Relaxed structures from a DFT study of the aqueous cleavage of the Sc-O bond of Sc(OH)2(H2O)-OSc(OH)2(H2O) (a cluster model of Sc2O3) by HF2⁻; 3 further explicit waters

They can include metastable forms and fragments. Learned potentials proposed many of the starting structures.

The reactants' complex (2 F, 15 H, 10 O and 2 Sc atoms, charge -1, singlet), relaxed in B3LYP-D4 in a continuum of water:
29
pbc="F F F"
O -2.424 -0.1 -1.446
Sc -1.441 -1.831 -1.331
O -2.574 -3.411 -1.497
O 0.117 -1.658 -2.567
O -0.496 -1.681 0.468
Sc 0.694 -0.052 0.998
O 1.486 1.97 1.361
O 1.464 0.011 -1.031
O 2.328 -0.883 1.718
F 0.177 3.512 -0.129
F -1.66 -2.178 2.737
O 1.295 2.425 -2.191
O -0.319 -0.146 2.939
O -1.025 1.242 0.375
H -3.387 -0.013 -1.402
H -2.348 -4.342 -1.622
H 0.606 -2.417 -2.916
H 1.054 2.696 0.798
H 2.445 2.101 1.329
H 1.051 -0.64 -1.679
H 2.494 -1.1 2.645
H 1.446 0.901 -1.484
H -0.995 -2.001 1.273
H 0.88 2.933 -1.435
H 2.152 2.849 -2.349
H 0.252 -0.174 3.722
H -0.913 -1.003 2.963
H -0.749 2.149 0.082
H -1.61 0.84 -0.332

The products' complex (2 F, 15 H, 10 O and 2 Sc atoms, charge -1, singlet), relaxed in B3LYP-D4 in a continuum of water:
29
pbc="F F F"
O 2.529 -1.458 0.247
Sc 1.756 0.389 0.537
O 3.341 1.546 0.609
O 0.335 2.115 0.688
O 0.915 0.242 -1.482
Sc -2.29 -0.324 0.068
O 0.422 -3.152 -0.127
O -0.615 2.482 -1.925
O -1.084 -1.505 1.504
F -2.768 1.049 -1.293
F -3.969 -1.214 0.369
O -1.981 1.183 1.412
O -1.16 -1.335 -1.345
O 0.977 -0.116 2.342
H 3.123 -1.597 -0.505
H 4.246 1.208 0.555
H -0.571 1.795 1.027
H 0.492 1.074 -1.799
H -0.333 -0.962 1.913
H -1.486 2.034 -1.785
H -0.612 -2.253 1.065
H -0.721 3.069 -2.687
H 0.15 -0.427 -1.49
H 0.123 2.522 -0.177
H -1.885 0.927 2.34
H -1.536 -1.398 -2.234
H -0.137 -2.608 -0.739
H 1.508 -0.698 2.904
H 1.23 -2.586 0.008

An intermediate (2 F, 15 H, 10 O and 2 Sc atoms, charge -1, singlet), relaxed in B3LYP-D4 in a continuum of water:
29
pbc="F F F"
O 2.462 2.057 -2.259
Sc 0.943 1.006 -1.611
O -0.706 0.772 -2.724
O 1.645 -0.965 -2.286
O 0.908 0.063 0.215
Sc -0.569 -1.45 0.715
O 0.002 2.684 -0.556
O 0.086 -2.456 -0.951
O 0.717 -2.122 2.153
F -2.054 2.04 0.727
F -2.048 -2.665 1.159
O 1.074 0.055 3.627
O -1.313 0.079 2.227
O -2.022 -0.242 -0.583
H 2.734 2.201 -3.176
H -0.686 0.18 -3.49
H 1.619 -1.155 -3.235
H -0.168 3.499 -1.052
H -0.845 2.472 -0.028
H 1.021 -1.653 -1.82
H 0.44 -2.879 2.688
H -0.536 -2.983 -1.47
H 1.181 0.577 0.988
H 1.033 -0.833 3.158
H 1.045 -0.149 4.574
H -1.58 0.929 1.778
H -0.568 0.286 2.836
H -1.634 0.02 -1.462
H -2.183 0.634 -0.142

An intermediate (2 F, 15 H, 10 O and 2 Sc atoms, charge -1, singlet), relaxed in B3LYP-D4 in a continuum of water:
29
pbc="F F F"
O 0.489 2.533 0.474
Sc -0.914 1.525 1.53
O -2.43 1.715 0.187
O 0.748 1.016 2.979
O -0.811 -0.508 1.069
Sc 0.884 -1.493 0.217
O 1.513 -2.344 -3.421
O -1.937 0.485 -2.085
O -0.457 -1.69 -1.584
F 2.351 -2.271 -0.917
F 0.318 -3.246 0.885
O 1.458 0.46 -0.799
O 2.02 -0.876 1.793
O -1.792 2.383 3.102
H 1.209 2.97 0.95
H -2.872 2.566 0.063
H 0.463 0.703 3.851
H -1.648 -0.862 0.733
H -1.021 -0.894 -1.792
H -2.159 0.97 -1.227
H 0.055 -1.903 -2.397
H 1.188 0.528 -1.727
H -2.791 0.274 -2.491
H 1.311 0.264 2.571
H 1.125 1.305 -0.35
H 2.95 -0.648 1.655
H 1.486 -3.251 -3.761
H -2.705 2.695 3.039
H 1.971 -2.406 -2.547

An intermediate (2 F, 15 H, 10 O and 2 Sc atoms, charge -1, singlet), relaxed in B3LYP-D4 in a continuum of water:
29
pbc="F F F"
O 2.935 0.525 -1.404
Sc 1.991 0.762 0.334
O 3.517 1.57 1.318
O 0.638 2.276 0.475
O 0.124 -0.271 -0.74
Sc -1.997 -0.599 0.207
O -0.758 0.763 -3.012
O 1.017 -2.828 -0.318
O -1.792 1.57 0.567
F -1.669 -2.541 0.01
F -3.658 -0.627 1.199
O -0.807 -0.8 2.106
O -2.742 -0.287 -1.654
O 1.707 -0.918 1.5
H 2.478 0.186 -2.185
H 3.506 1.833 2.248
H 0.864 3.116 0.896
H -0.039 0.129 -1.644
H -0.815 1.917 0.557
H 0.064 -2.955 -0.12
H -2.193 1.905 1.383
H 1.354 -2.285 0.44
H 0.474 -1.183 -0.896
H 0.197 -0.868 1.945
H -0.922 -0.078 2.742
H -3.604 0.142 -1.75
H -1.614 0.389 -2.634
H 2.313 -1.083 2.236
H -0.571 0.24 -3.806
